Relaxed surfaces of HfPd (Pnma)

Miller indices refer to the conventional cell with roughly a = 6.4 Å, b = 4.3 Å, c = 5.3 Å. A slab's termination, or an adsorbate's site, needn't be the most stable one. Unless it was free, the lattice is the bulk crystal's, which may come from another functional.

A (001) slab (8 Hf and 8 Pd atoms), relaxed in RPBE:
16
Lattice="4.4766 0 0 0 6.3303 0 0 0 24.3063" pbc="T T F"
Pd 3.357 3.4 7.714
Hf 1.119 5.157 7.744
Pd 3.357 0.362 8.512
Hf 1.119 2.083 8.734
Hf 3.357 4.304 10.189
Pd 1.119 6.101 10.264
Pd 1.119 2.861 11.336
Hf 3.357 1.111 11.385
Hf 1.119 5.219 12.921
Pd 3.357 3.469 12.97
Pd 3.357 0.229 14.042
Hf 1.119 2.026 14.117
Hf 3.357 4.248 15.572
Pd 1.119 5.968 15.794
Hf 3.357 1.174 16.562
Pd 1.119 2.93 16.592

A (210) slab (12 Hf and 12 Pd atoms), relaxed in RPBE:
24
Lattice="5.4489 0 0 0 10.965 0 0 0 21.0014" pbc="T T F"
Pd 4.629 4.575 7.478
Pd 3.545 10.058 7.478
Hf 3.553 1.901 7.842
Hf 4.621 7.383 7.842
Hf 1.988 5.175 8.186
Hf 0.736 10.658 8.186
Pd 0.963 2.465 8.389
Pd 1.761 7.948 8.389
Hf 4.682 3.981 10.124
Hf 3.491 9.464 10.124
Pd 4.642 1.117 10.213
Pd 3.532 6.599 10.213
Pd 1.917 4.365 10.789
Pd 0.807 9.848 10.789
Hf 1.958 1.5 10.877
Hf 0.767 6.983 10.877
Pd 3.688 3.016 12.612
Pd 4.485 8.499 12.612
Hf 4.713 0.307 12.815
Hf 3.461 5.789 12.815
Hf 0.828 3.581 13.16
Hf 1.896 9.064 13.16
Pd 1.904 0.907 13.523
Pd 0.82 6.389 13.523

A (210) slab with O added as an adsorbate (12 Hf, 1 O and 12 Pd atoms), relaxed in RPBE with the first 12 atoms held:
25
Lattice="5.4489 0 0 0 10.965 0 0 0 21.0014" pbc="T T F"
Pd 4.629 4.575 6.228
Pd 3.545 10.058 6.228
Hf 3.553 1.901 6.592
Hf 4.621 7.383 6.592
Hf 1.988 5.175 6.936
Hf 0.736 10.658 6.936
Pd 0.963 2.465 7.139
Pd 1.761 7.948 7.139
Hf 4.682 3.981 8.874
Hf 3.491 9.464 8.874
Pd 4.642 1.117 8.963
Pd 3.532 6.599 8.963
Pd 0.81 9.841 9.514
Hf 1.949 1.484 9.622
Pd 1.887 4.392 9.583
Hf 0.779 6.975 9.628
Pd 3.527 2.886 11.304
Pd 4.507 8.484 11.32
Hf 4.716 0.299 11.556
Hf 3.573 5.778 11.687
Hf 0.634 3.607 11.946
Hf 1.959 9.106 11.874
Pd 1.827 0.897 12.326
Pd 1.012 6.645 12.333
O 4.899 4.886 12.913

A (210) slab with O added as an adsorbate (12 Hf, 1 O and 12 Pd atoms), relaxed in RPBE with the first 12 atoms held:
25
Lattice="5.4489 0 0 0 10.965 0 0 0 21.0014" pbc="T T F"
Pd 4.629 4.575 6.228
Pd 3.545 10.058 6.228
Hf 3.553 1.901 6.592
Hf 4.621 7.383 6.592
Hf 1.988 5.175 6.936
Hf 0.736 10.658 6.936
Pd 0.963 2.465 7.139
Pd 1.761 7.948 7.139
Hf 4.682 3.981 8.874
Hf 3.491 9.464 8.874
Pd 4.642 1.117 8.963
Pd 3.532 6.599 8.963
Pd 0.785 9.827 9.511
Hf 1.951 1.491 9.626
Pd 1.925 4.357 9.558
Hf 0.761 6.974 9.637
Pd 3.799 2.908 11.27
Pd 4.397 8.506 11.351
Hf 4.691 0.276 11.56
Hf 3.388 5.729 11.681
Hf 1.866 9.118 11.872
Hf 0.945 3.59 12.008
Pd 1.9 0.913 12.277
Pd 0.633 6.637 12.323
O 2.038 4.96 12.975
